Relaxed structures from a DFT study of interstitial O near the interface of amorphous Al2O3 on amorphous InGaZn4O7

They can include metastable forms and reference structures, such as a clean host or a free molecule. Learned potentials proposed many of the starting structures, and made any amorphous part.

A periodic cell (Al104Ga22In22O311Zn88, charge -2), relaxed in HSE06:
547
Lattice="11 11 0 -11 11 0 0 0 25.5228" pbc="T T T"
Zn 0.723 1.42 0.098
Zn 3.595 15.316 0.071
Zn 3.409 4.422 0.156
O -2.437 7.787 0.163
Zn 0.537 12.366 0.159
O 5.532 14.837 0.151
Zn 2.417 17.826 0.152
O -2.449 18.71 0.246
Zn 5.055 8.697 0.324
Ga -4.476 11.651 0.305
Al -0.44 15.612 0.284
Al -0.358 4.642 0.352
Zn 2.185 7.029 0.415
Zn -0.502 7.948 0.431
Zn -5.92 8.889 0.378
O -3.915 9.845 0.505
Ga 6.647 11.489 0.483
O -5.557 15.459 0.485
Zn -0.469 18.824 0.463
O 7.001 9.724 0.552
In -3.444 5.899 0.667
O -7.875 8.761 0.727
O 3.175 8.878 0.782
In -3.658 16.717 0.827
O -5.011 7.297 1.389
O 5.909 7.289 1.387
Zn -2.407 13.187 1.434
Zn 8.66 13.305 1.36
O 2.997 16.584 1.443
O 2.887 5.667 1.51
O -7.079 12.792 1.52
O 3.959 12.865 1.649
O -0.5 1.566 1.75
O -0.541 12.553 1.856
O -3.204 3.981 2.041
In -3.285 8.551 2.05
O -4.207 12.327 2.039
O -0.183 4.514 2.14
O 0.828 7.653 2.121
In 7.707 8.436 2.106
O 6.895 12.354 2.087
O -3.244 14.847 2.119
O -0.248 15.531 2.107
In -5.362 14.136 2.205
In 5.76 14.195 2.241
O 0.758 18.588 2.16
Zn -6.534 6.563 2.328
Zn 4.442 6.508 2.37
Zn -8.69 8.843 2.518
Zn 1.308 16.716 2.48
Zn 1.287 5.75 2.635
O -2.391 6.643 2.573
Zn 2.37 8.919 2.624
Zn 10.665 10.883 2.674
O -2.715 17.496 2.651
Zn -0.295 10.91 2.802
O -9.342 10.674 2.932
Ga -7.935 11.956 2.892
O -1.493 9.395 2.958
Ga 3.057 11.995 3.017
O -1.485 20.337 2.954
Zn 0.337 2.787 3.134
O 1.682 10.705 3.066
Zn 0.318 13.844 3.114
O 4.868 4.883 3.329
O 4.905 15.904 3.266
Zn -0.567 7.724 3.542
In -2.06 4.846 3.61
O -7.243 7.92 3.595
O 3.783 7.924 3.637
O -4.075 9.578 3.648
O 6.951 9.603 3.636
In -2.096 15.778 3.633
Zn -0.478 18.754 3.646
O 2.194 2.432 3.729
O -6.648 11 3.792
O 4.391 11.052 3.84
Zn -4.72 11.607 3.768
Zn 6.311 11.649 3.838
O 2.18 13.489 3.757
O 5.584 13.558 4.329
Zn 5.294 8.93 4.43
Zn -5.777 8.973 4.406
O -5.554 13.512 4.36
O 1.929 16.487 4.405
O 1.944 5.46 4.477
In 3.453 3.844 4.6
Ga -2.386 10.018 4.597
Ga 8.645 10.021 4.583
In 3.438 14.919 4.557
O -0.792 3.394 4.678
O 10.278 11.191 4.712
O -0.779 14.4 4.702
Zn -5.232 5.738 4.802
O -0.737 11.156 4.81
Zn -5.219 16.709 4.826
O 0.915 8.395 4.878
O 0.94 19.449 4.932
O -1.045 6.315 5.025
Zn -9.916 10.416 4.972
O -1.069 17.33 4.989
Zn 2.601 7.311 5.086
Zn 1.04 10.347 5.125
Zn 2.599 18.319 5.061
O -3.417 5.027 5.267
O -3.363 11.442 5.327
O -3.418 15.978 5.329
O 7.682 11.431 5.36
O -4.661 7.377 5.568
O 6.368 7.363 5.564
In 0.371 4.826 5.744
Zn -6.771 11.525 5.658
Zn 4.236 11.461 5.725
In 0.38 15.86 5.716
O -2.084 8.637 5.785
O -2.056 19.656 5.795
Ga -2.883 6.868 5.895
Zn -1.595 12.551 5.929
Zn 9.418 12.559 5.903
Ga -2.851 17.857 5.885
O 4.63 15.651 6.044
O 4.625 4.638 6.085
O 5.085 9.737 6.189
O -5.978 9.76 6.179
O -8.627 11.21 6.179
O 2.382 11.214 6.227
In -4.586 14.212 6.17
In 6.441 14.232 6.159
In -0.26 7.952 6.594
In -0.242 19.012 6.644
O 1.766 3.562 6.687
O 1.773 14.598 6.679
O 3.246 18.704 6.84
O 3.237 7.726 6.862
Zn -4.418 10.818 6.873
Zn 6.622 10.809 6.898
Zn 1.491 1.64 7.03
O -5.67 12.463 7.009
O 5.359 12.463 7.005
Zn 1.494 12.678 7.017
O -2.838 13.439 7.147
O 8.187 13.475 7.135
Zn -5.693 8.134 7.2
Zn 5.31 8.115 7.211
O 0.545 6.162 7.425
Zn -8.219 9.592 7.406
O 0.544 17.183 7.403
Zn 2.745 9.582 7.467
O -0.324 1.438 7.601
O 0.743 9.406 7.594
O -0.312 12.468 7.615
O -2.282 6.911 7.727
O -2.273 17.912 7.727
O 0.801 20.362 7.719
Zn 4.669 16.145 7.93
Zn 4.67 5.119 7.964
O -4.761 15.041 8.197
O 6.239 15.058 8.166
Zn 2.3 17.821 8.248
Zn 2.304 6.792 8.25
O -4.255 9.678 8.429
Zn -1.305 2.853 8.545
Ga 1.956 3.822 8.531
O -5.401 6.771 8.53
O 5.596 6.76 8.539
O 6.76 9.678 8.456
Zn -1.317 13.863 8.544
Ga 1.962 14.843 8.524
Zn -6.78 12.18 8.574
Zn 4.23 12.193 8.569
Zn 0.036 10.833 8.659
Zn 0.045 21.829 8.678
Zn -3.698 5.639 8.817
Zn -4.02 13.366 8.799
Zn 6.988 13.388 8.788
Zn -3.697 16.628 8.81
O -7.173 10.299 8.92
O 3.831 10.31 8.93
O -8.461 13.107 8.903
O 2.552 13.128 8.9
Zn -0.755 16.731 8.944
Zn -0.758 5.725 8.96
O 3.102 5.112 9.115
In -2.701 8.533 9.102
In 8.309 8.519 9.116
O 3.117 16.125 9.101
O -2.223 4.474 9.345
O -2.216 15.476 9.347
O 0.383 4.001 9.43
O 0.393 15.028 9.428
O -1.509 10.122 9.703
O 9.488 10.121 9.713
O 2.402 7.71 9.893
O -5.328 12.412 9.934
O 5.683 12.422 9.924
O 2.428 18.683 9.917
Zn -5.306 10.255 10.089
Zn 5.695 10.252 10.095
O 8.554 13.046 10.083
O -2.45 13.05 10.084
O -0.518 7.1 10.296
O -9.836 10.973 10.297
O 1.172 10.967 10.273
O -0.524 18.104 10.287
O -3.458 7.117 10.406
Zn -5.478 7.289 10.391
Zn 5.529 7.279 10.402
O -3.458 18.105 10.412
In -8.159 9.609 10.678
In 2.848 9.613 10.695
Ga -2.437 11.377 10.824
Ga 8.552 11.372 10.825
In -8.85 12.691 10.994
In 2.151 12.695 10.98
Ga -2.573 3.684 11.108
Ga 1.117 7.249 11.088
Ga -2.584 14.685 11.111
Ga 1.109 18.251 11.083
Zn 3.477 5.106 11.228
O 4.766 8.846 11.249
O -6.232 8.856 11.243
Zn 3.477 16.117 11.211
Zn 0.404 4.402 11.392
Zn -0.222 9.96 11.402
O -3.833 10.407 11.378
O 7.155 10.41 11.395
Ga -5.601 13.472 11.402
Ga 5.407 13.475 11.396
O -4.398 14.892 11.38
O 6.611 14.893 11.367
Zn 0.399 15.408 11.388
Zn -0.231 20.954 11.404
O -7.301 14.182 11.49
O 3.709 14.189 11.5
Zn -2.009 6.968 11.717
Zn -2.01 17.955 11.721
O -7.508 11.31 11.816
O 3.491 11.319 11.82
O -1.403 4.933 11.854
O -6.048 6.151 11.944
O -1.41 15.933 11.859
O 4.951 6.142 11.953
O 1.204 8.81 12.049
O 1.196 19.808 12.046
O 1.72 5.754 12.077
O 1.714 16.761 12.075
O 0.722 2.655 12.16
O -1.205 11.432 12.166
O 9.776 11.414 12.178
O 0.732 13.663 12.153
O -1.589 8.661 12.654
O -1.594 19.645 12.659
Zn -4.523 5.309 12.78
Zn -4.532 16.296 12.805
O -2.521 2.648 12.91
O -2.54 13.634 12.904
Zn -6.263 7.864 12.978
Zn 4.735 7.853 12.985
Zn -3.254 9.595 13.027
Zn 7.746 9.581 13.035
Ga -0.807 1.957 13.115
O -5.378 12.638 13.145
O 5.639 12.637 13.139
Ga -0.808 12.979 13.12
Al -6.889 11.538 13.419
Al 4.124 11.537 13.422
O -2.99 6.25 13.614
O -3.002 17.238 13.637
Zn 0.027 8.575 13.699
Zn 0.027 19.581 13.7
Zn -1.324 5.292 13.806
Zn -1.329 16.296 13.813
O 3.022 7.531 13.906
O 3.018 18.552 13.895
Al 2.023 17.082 14.035
Al 2.026 6.065 14.061
O -4.65 8.345 14.103
O 6.338 8.322 14.119
Ga -3.882 13.413 14.132
Ga 7.127 13.425 14.126
Zn 1.572 13.706 14.142
Zn -6.686 14.236 14.125
Zn 4.323 14.256 14.079
Zn 1.554 2.716 14.164
O 2.747 15.442 14.232
O 2.748 4.429 14.267
O 0.25 6.68 14.258
O 4.231 9.993 14.347
O -7.835 12.664 14.27
O 3.192 12.671 14.279
O 6.2 15.073 14.336
O 0.237 17.68 14.255
O 0.179 1.267 14.442
O -0.408 3.775 14.414
O -6.767 10.003 14.352
O 0.201 12.254 14.415
O -0.448 14.746 14.395
O -4.817 15.059 14.366
O 7.225 10.619 14.631
O -3.781 10.657 14.618
O 1.245 9.633 14.833
O 1.243 20.646 14.831
Al -3.423 7.332 14.972
Al -8.142 8.94 14.96
Al 2.861 8.926 14.962
Al -3.437 18.318 14.997
Al -5.203 9.782 15.263
Al 5.791 9.759 15.273
Al 0.376 11.006 15.549
Al -10.623 11.012 15.567
O -1.954 7.846 15.841
O -3.204 12.892 15.788
O 7.8 12.879 15.781
O -1.98 18.85 15.874
O 1.839 5.994 16.022
O -1.277 10.434 15.961
O 9.729 10.434 15.982
Al -2.867 11.187 15.997
Al 8.129 11.171 16.004
O 4.362 16.703 15.994
O 1.852 17.023 15.992
Al -0.208 3.796 16.134
O 4.356 5.672 16.058
Al 0.218 6.715 16.08
Al -0.225 14.777 16.113
Al 2.986 15.444 16.134
Al -5.095 15.76 16.087
Al 5.909 15.787 16.052
Al 0.222 17.716 16.081
Al 2.974 4.421 16.191
O -4.176 6.387 16.225
O -6.411 14.221 16.198
O 4.616 14.245 16.158
O 1.513 14.263 16.243
O 1.514 3.247 16.298
O -4.171 17.357 16.253
O -0.88 5.438 16.607
O 3.18 8.431 16.605
O -7.823 8.455 16.611
O -5.665 11.174 16.581
O 5.357 11.161 16.56
O -0.883 16.428 16.587
O -4.627 8.913 16.696
O 6.323 8.873 16.717
O -3.588 4.167 16.957
Al -1.253 8.974 16.965
O 0.937 11.533 17.043
O -3.601 15.141 16.994
Al -1.259 19.974 16.988
O 0.347 8.198 17.079
O -10.047 11.528 17.06
Al 4.872 12.783 17.117
O 0.345 19.206 17.077
O -1.14 2.89 17.243
Al -6.158 12.776 17.179
O -1.133 13.863 17.236
Al 3.508 17.508 17.389
Al -2.441 5.371 17.542
Al 3.52 6.465 17.455
Al 1.65 12.993 17.504
Al 7.978 13.555 17.524
Al -2.451 16.363 17.537
Al 1.636 1.988 17.573
Al -3.029 13.53 17.556
O -3.254 11.02 17.738
O 7.746 10.957 17.739
Al 6.425 7.441 17.823
Al -4.564 7.467 17.784
Al 1.938 8.665 17.859
O 3.31 12.519 17.917
O 3.095 15.74 17.904
Al 1.93 19.695 17.874
O 3.075 4.706 17.983
Al 6.083 10.226 17.993
Al -4.908 10.252 17.992
O -7.705 12.527 18.019
O 6.199 13.337 18.209
O -4.832 13.339 18.269
O -5.971 6.579 18.416
O 5.034 6.54 18.473
O -3.21 6.601 18.562
O 2.436 7.202 18.643
O -3.224 17.564 18.589
O 2.401 18.195 18.604
O -1.503 9.435 18.66
O -1.483 20.425 18.692
O -8.787 10.067 18.917
O 2.233 10.056 18.857
O 1.131 13.936 18.887
O 1.087 2.928 18.958
Al -0.802 3.069 19.105
O -1.838 4.565 19.085
O -4.971 8.819 19.069
O 6.009 8.804 19.1
O -2.185 12.896 19.093
O 8.809 12.875 19.064
Al -0.762 14.064 19.091
O -1.81 15.554 19.066
Al -2.043 11.137 19.258
O 5.102 11.126 19.322
Al 8.949 11.12 19.252
Al 3.344 11.364 19.266
O -5.903 11.115 19.353
Al -7.665 11.354 19.364
Al 2.566 15.17 19.449
Al 2.519 4.179 19.557
Al 5.751 14.074 19.738
Al -5.28 14.057 19.803
O -4.521 4.67 20.021
Al -5.764 5.92 20.045
Al -0.967 8.497 20.041
O 3.956 14.069 20.045
O 1.133 5.314 20.07
Al -2.809 5.626 20.148
Al 5.212 5.902 20.111
O 0.76 8.432 20.139
O -4.542 15.648 20.105
O 1.207 16.249 20.065
Al -0.965 19.492 20.087
O -7.079 14.058 20.188
Al -2.766 16.578 20.156
O 0.762 19.418 20.213
O -0.326 11.259 20.268
O 10.69 11.252 20.3
Al 2.086 17.924 20.321
O -1.612 6.974 20.438
Al 2.043 6.965 20.351
Al 1.185 10.174 20.436
O -1.634 17.971 20.444
Al -9.799 10.156 20.529
Al -5.909 8.6 20.55
Al 5.074 8.622 20.591
O -3.24 10.794 20.555
O 7.763 10.813 20.564
O 3.633 16.54 20.598
O 3.587 5.545 20.658
O 2.454 11.447 20.801
O -0.513 3.05 20.94
O -7.627 8.269 20.91
Al -4.884 11.296 20.897
O -8.502 11.395 20.943
Al 6.11 11.352 20.874
O -0.403 14.024 20.9
O 3.354 8.304 20.988
O -5.064 7.126 21.151
O 5.886 7.132 21.212
O -5.151 12.997 21.219
O 5.874 13.059 21.163
Al 0.52 4.394 21.414
Al 0.7 15.282 21.415
O -1.463 9.177 21.605
O -1.526 20.139 21.65
Al -0.268 1.453 21.679
O -5.691 9.934 21.656
O 5.309 9.983 21.654
Al -0.295 12.452 21.681
Al -6.77 13.559 21.942
Al 4.139 13.668 21.851
O 2.117 3.81 22.039
O -2.616 5.557 22.003
O 2.386 14.674 22.035
O -2.486 16.459 21.993
O 1.852 6.655 22.142
O 1.929 17.594 22.102
Al -1.929 7.305 22.158
Al -2.574 10.469 22.224
Al 8.42 10.481 22.233
Al -1.917 18.23 22.181
O 0.962 10.091 22.364
Al 3.268 5.3 22.539
O -1.818 12.131 22.481
O 9.233 12.107 22.531
Al 3.384 16.313 22.501
O 0.89 21.107 22.451
Al 2.324 11.366 22.601
Al -7.963 8.009 22.687
Al 3.013 8.046 22.761
Al -8.722 11.327 22.815
O 3.946 12.153 22.796
O 4.79 15.072 22.797
O 1.007 1.698 22.932
O 1.023 12.653 22.928
O -6.415 15.003 22.925
O -0.235 4.838 22.967
O -3.308 7.926 22.991
O -4.155 11.22 23.038
O 6.839 11.318 22.986
O -7.097 12.16 23.02
O 0.225 15.685 23.028
O -6.707 6.804 23.103
Al 5.987 7.102 23.089
Al -4.949 7.178 23.073
O 7.692 7.71 23.121
O 4.226 6.78 23.186
O -0.529 7.502 23.244
O -0.508 18.44 23.226
Al -2.061 4.623 23.356
Al -0.356 9.307 23.363
O -7.705 9.707 23.378
Al -5.921 10.353 23.413
Al 5.066 10.563 23.369
O -3.641 14.277 23.43
O 7.591 14.378 23.394
Al -0.393 20.251 23.422
O 3.278 9.83 23.479
Al 7.899 12.658 23.532
Al -2.864 15.825 23.545
Al -3.123 12.626 23.582
Al 0.875 17.307 23.607
Al 0.833 6.378 23.664
Al 1.554 3.349 23.766
Al 1.541 14.402 23.777
O -1.981 9.929 23.859
O 8.938 9.877 23.888
Al 6.074 15.193 24
O -4.43 16.594 24.038
O 2.221 5.132 24.1
O -5.183 8.744 24.076
O 5.795 8.812 24.05
O 2.459 16.149 24.124
O 1.944 18.83 24.134
O -4.41 5.845 24.21
O 1.962 7.869 24.225
Al -5.205 14.811 24.273
Al -3.285 8.925 24.535
Al 7.709 8.801 24.581
O 2.927 13.741 24.748
Al -8.883 9.501 24.918
O -8.156 13.81 24.863
Al 2.122 9.58 24.984
O -8.811 11.326 25.004
O -5.444 13.163 24.952
O 0.29 3.225 25.086
O -1.956 4.807 25.133
O 0.311 9.53 25.074
O 5.038 11.388 25.075
O -2.075 15.832 25.143
O 0.298 20.443 25.119
O -6.127 10.86 25.186
Al -7.13 12.407 25.172
O 0.361 14.193 25.176
O -2.802 12.37 25.266
O 8.009 12.469 25.251
O 0.318 6.198 25.436
O 0.379 17.115 25.4
O 2.157 11.326 25.456
Al 3.598 12.357 25.501
